Relaxed structures: P41212 SiO2(101) on Cmc21 Si2N2O(010)

1 cell of SiO2(101) on 1 of Si2N2O(010), with [010] along [001]; the film is strained by +4.9% and −2.1% in the plane and +0.9% along its normal. The learned potential PET-MAD placed the film on the substrate, for up to three pairs of terminations. DFT then relaxed up to 6 Å on each side of the interface, with the rest of the substrate held and the rest of the film rigid, and the same atoms of each slab alone.

The interface (28 N, 54 O and 48 Si atoms), relaxed in r2SCAN+rVV10:
130
Lattice="4.8488 0 0 0 8.8743 0 0 0 51.84" pbc="T T F"
N 3.146 2.575 6.603
O 0.42 4.437 6.587
N 3.148 6.303 6.598
Si 4.65 2.983 6.959
Si 4.651 5.891 6.958
O 2.526 0.001 7.495
Si 2.441 1.605 7.766
Si 2.442 7.27 7.764
N 0.771 2.058 7.983
N 0.772 6.817 7.981
N 3.169 1.896 9.35
N 3.17 6.978 9.35
Si 4.847 1.571 9.478
Si 4.848 7.303 9.475
O 0.305 0 9.72
O 2.665 4.436 10.22
Si 2.427 2.857 10.563
Si 2.427 6.016 10.564
N 0.75 2.496 10.72
N 0.751 6.38 10.72
N 3.174 2.507 12.081
N 3.174 6.367 12.081
Si 4.848 2.869 12.229
Si 4.848 6.005 12.229
O 0.255 4.437 12.569
O 2.679 0 12.973
Si 2.423 1.568 13.313
Si 2.423 7.306 13.313
N 0.749 1.93 13.461
N 0.749 6.944 13.461
N 3.174 1.93 14.826
N 3.174 6.944 14.826
Si 4.848 1.568 14.973
Si 4.848 7.306 14.973
O 0.255 0 15.314
O 2.679 4.437 15.717
Si 2.423 2.869 16.058
Si 2.423 6.005 16.058
N 0.749 2.507 16.205
N 0.749 6.367 16.205
N 3.174 2.507 17.57
N 3.174 6.367 17.57
Si 4.848 2.869 17.718
Si 4.848 6.005 17.718
O 0.255 4.437 18.058
O 2.679 0 18.462
Si 2.423 1.568 18.802
Si 2.423 7.306 18.802
N 0.749 1.93 18.95
N 0.749 6.944 18.95
N 3.148 1.928 20.296
N 3.207 6.951 20.321
Si 4.822 1.634 20.45
Si 0.016 7.391 20.482
O 0.259 0.061 20.793
O 2.575 4.442 20.999
Si 2.366 2.885 21.502
Si 2.455 5.941 21.486
N 0.684 2.628 21.599
N 0.854 6.633 21.922
N 3.118 2.586 22.986
N 3.108 6.307 23.035
O 2.371 0.026 23.201
Si 4.809 2.808 23.201
Si 4.722 5.957 23.375
Si 1.87 7.44 23.42
O 0.194 4.428 23.486
Si 2.234 1.495 24.023
N 0.685 1.873 24.299
N 0.711 6.908 24.554
O 3.114 1.158 25.335
O 3.353 3.611 26.337
Si 0.687 6.745 26.321
Si 3.611 2.021 26.592
O 1.655 5.561 26.826
O 4.076 6.191 26.754
O 0.297 1.856 27.006
O 1.083 8.165 26.985
Si 3.098 4.952 27.2
Si 1.223 0.759 27.711
O 2.724 1.354 27.794
O 3.165 4.463 28.748
O 0.71 0.698 29.216
Si 3.328 4.672 30.35
O 2.993 6.239 30.515
Si 0.371 0.483 30.745
O 0.009 4.345 30.763
O 3.704 8.819 30.859
O 1.275 8.114 31.25
O 2.434 3.72 31.345
Si 2.793 7.58 31.364
O 0.575 1.832 31.626
Si 0.901 3.419 31.742
O 3.105 7.202 32.896
O 0.684 3.906 33.261
Si 3.325 7.691 34.415
O 3 0.404 34.53
Si 0.371 3.527 34.794
O 0.009 7.389 34.812
O 3.704 2.989 34.908
O 1.275 2.284 35.299
Si 2.793 1.749 35.413
O 2.434 6.764 35.394
O 0.575 4.876 35.675
Si 0.901 6.463 35.791
O 3.105 1.372 36.946
O 0.684 6.95 37.31
Si 3.325 1.861 38.464
O 3 3.448 38.579
Si 0.371 6.572 38.843
O 0.009 1.559 38.861
O 3.704 6.033 38.958
O 1.275 5.328 39.348
O 2.434 0.934 39.443
Si 2.793 4.794 39.462
O 0.577 7.91 39.732
Si 0.9 0.623 39.821
O 3.118 4.459 40.992
O 0.671 1.006 41.377
Si 3.616 4.527 42.515
O 0.282 4.046 42.594
Si 0.647 0.622 42.926
O 3.53 6.202 42.883
Si 3.049 7.65 43.126
O 1.544 8.093 43.129
O 4.01 0 43.287
O 2.675 3.727 43.493
O 1 1.811 43.882
Si 1.109 3.507 43.957
O 0.643 4.189 45.252

The strained slab of P41212 SiO2(101) alone (40 O and 20 Si atoms), relaxed in r2SCAN+rVV10:
60
Lattice="4.8488 0 0 0 8.8743 0 0 0 33.6" pbc="T T F"
O 3.031 0.934 6.864
Si 3.571 1.756 8.031
O 3.452 3.462 8.025
O 0.307 1.636 8.477
O 1.691 5.369 8.545
Si 0.705 6.56 8.737
O 4.079 6.044 8.812
Si 3.126 4.675 8.954
O 1.149 8.008 9.016
Si 1.262 0.797 9.41
O 2.766 1.328 9.462
O 3.072 4.3 10.516
O 0.706 0.812 10.926
Si 3.318 4.653 12.07
O 2.994 6.236 12.188
Si 0.367 0.482 12.443
O 0.004 4.343 12.461
O 3.7 8.817 12.557
O 1.271 8.113 12.948
O 2.43 3.719 13.043
Si 2.789 7.578 13.062
O 0.571 1.83 13.324
Si 0.897 3.417 13.44
O 3.101 7.201 14.594
O 0.679 3.904 14.959
Si 3.321 7.69 16.113
O 2.996 0.403 16.228
Si 0.367 3.526 16.492
O 0.004 7.388 16.51
O 3.7 2.987 16.607
O 1.271 2.283 16.997
Si 2.789 1.748 17.111
O 2.43 6.763 17.092
O 0.571 4.875 17.373
Si 0.897 6.462 17.489
O 3.101 1.371 18.643
O 0.679 6.949 19.008
Si 3.321 1.859 20.162
O 2.996 3.447 20.277
Si 0.367 6.571 20.541
O 0.004 1.558 20.56
O 3.7 6.032 20.656
O 1.271 5.327 21.046
O 2.43 0.933 21.141
Si 2.789 4.792 21.16
O 0.573 7.909 21.43
Si 0.895 0.622 21.519
O 3.114 4.458 22.69
O 0.667 1.005 23.075
Si 3.612 4.526 24.213
O 0.278 4.044 24.292
Si 0.643 0.621 24.625
O 3.526 6.201 24.581
Si 3.045 7.649 24.824
O 1.54 8.092 24.827
O 4.006 8.873 24.985
O 2.671 3.725 25.191
O 0.996 1.81 25.58
Si 1.105 3.506 25.655
O 0.639 4.187 26.95

The interface (28 N, 54 O and 48 Si atoms), relaxed in r2SCAN+rVV10:
130
Lattice="4.8488 0 0 0 8.8743 0 0 0 53.76" pbc="T T F"
O 2.941 0.002 7.293
N 0.738 1.727 7.836
N 0.739 7.149 7.837
Si 2.283 1.341 7.966
Si 2.285 7.535 7.963
N 3.2 1.956 9.21
N 3.2 6.92 9.208
Si 0.031 1.547 9.344
Si 0.031 7.331 9.344
O 0.117 0.002 9.904
O 2.716 4.438 10.097
Si 2.417 2.892 10.45
Si 2.416 5.984 10.45
N 0.75 2.534 10.578
N 0.75 6.344 10.578
N 3.174 2.513 11.948
N 3.175 6.363 11.947
Si 0 2.872 12.092
Si 0 6.002 12.093
O 0.246 4.437 12.449
O 2.679 0 12.833
Si 2.423 1.568 13.173
Si 2.423 7.306 13.173
N 0.749 1.93 13.321
N 0.749 6.944 13.321
N 3.174 1.93 14.686
N 3.174 6.944 14.686
Si 4.848 1.568 14.833
Si 4.848 7.306 14.833
O 0.255 0 15.174
O 2.679 4.437 15.578
Si 2.423 2.869 15.918
Si 2.423 6.005 15.918
N 0.749 2.507 16.066
N 0.749 6.367 16.066
N 3.174 2.507 17.431
N 3.174 6.367 17.431
Si 4.848 2.869 17.578
Si 4.848 6.005 17.578
O 0.255 4.437 17.919
O 2.679 0 18.322
Si 2.423 1.568 18.663
Si 2.423 7.306 18.663
N 0.749 1.93 18.81
N 0.749 6.944 18.81
N 3.174 1.93 20.175
N 3.174 6.944 20.175
Si 4.848 1.568 20.323
Si 4.848 7.306 20.323
O 0.253 0.004 20.671
O 2.71 4.489 21.053
Si 2.498 2.919 21.365
Si 2.356 6.029 21.445
N 0.831 2.562 21.481
N 0.663 6.368 21.598
N 3.359 2.458 22.801
Si 0.154 2.915 23.006
Si 4.687 6.012 23.118
N 2.986 6.249 23.056
O 2.285 8.691 23.302
O 0.256 4.479 23.434
Si 2.602 1.329 23.824
N 1.101 2.059 24.166
Si 2.138 7.308 24.186
N 0.438 7.073 24.346
N 3.671 0.921 25.063
Si 4.371 8.175 25.351
Si 0.292 1.58 25.55
N 2.939 7.343 25.796
O 0.722 0.086 26.191
O 0.347 2.801 26.553
Si 2.439 7.432 27.507
O 1.28 6.309 27.646
O 3.014 2.195 27.895
Si 4.459 2.89 27.98
O 4.207 4.455 28.146
O 3.755 6.99 28.365
O 2.027 8.753 28.422
Si 0.025 5.853 28.557
Si 2.067 1.415 28.948
O 0.585 2.097 29.007
O 0.504 5.536 30.064
O 2.708 1.74 30.4
Si 0.136 5.765 31.609
O 0.42 7.336 31.749
Si 3.082 1.566 31.964
O 3.445 5.428 31.983
O 4.599 1.027 32.079
O 2.179 0.323 32.469
O 1.019 4.803 32.564
Si 0.661 8.662 32.583
O 2.878 2.915 32.846
Si 2.552 4.502 32.961
O 0.349 8.285 34.116
O 2.77 4.989 34.48
Si 0.128 8.774 35.634
O 0.454 1.487 35.749
Si 3.082 4.61 36.013
O 3.445 8.472 36.032
O 4.599 4.072 36.128
O 2.179 3.367 36.518
Si 0.661 2.832 36.632
O 1.019 7.847 36.613
O 2.878 5.959 36.895
Si 2.552 7.546 37.01
O 0.349 2.455 38.165
O 2.77 8.033 38.53
Si 0.128 2.944 39.683
O 0.454 4.531 39.798
O 3.445 2.642 40.081
Si 3.082 7.655 40.063
O 4.599 7.116 40.177
O 2.179 6.411 40.567
O 1.019 2.017 40.662
Si 0.661 5.877 40.682
O 2.877 0.119 40.952
Si 2.554 1.706 41.04
O 0.335 5.542 42.212
O 2.782 2.089 42.596
Si 4.686 5.611 43.734
O 3.171 5.129 43.813
Si 2.806 1.705 44.146
O 4.772 7.285 44.103
O 1.91 0.302 44.348
Si 0.405 8.733 44.345
O 4.293 1.083 44.506
O 0.779 4.81 44.713
O 2.454 2.894 45.102
Si 2.345 4.59 45.176
O 2.811 5.272 46.471
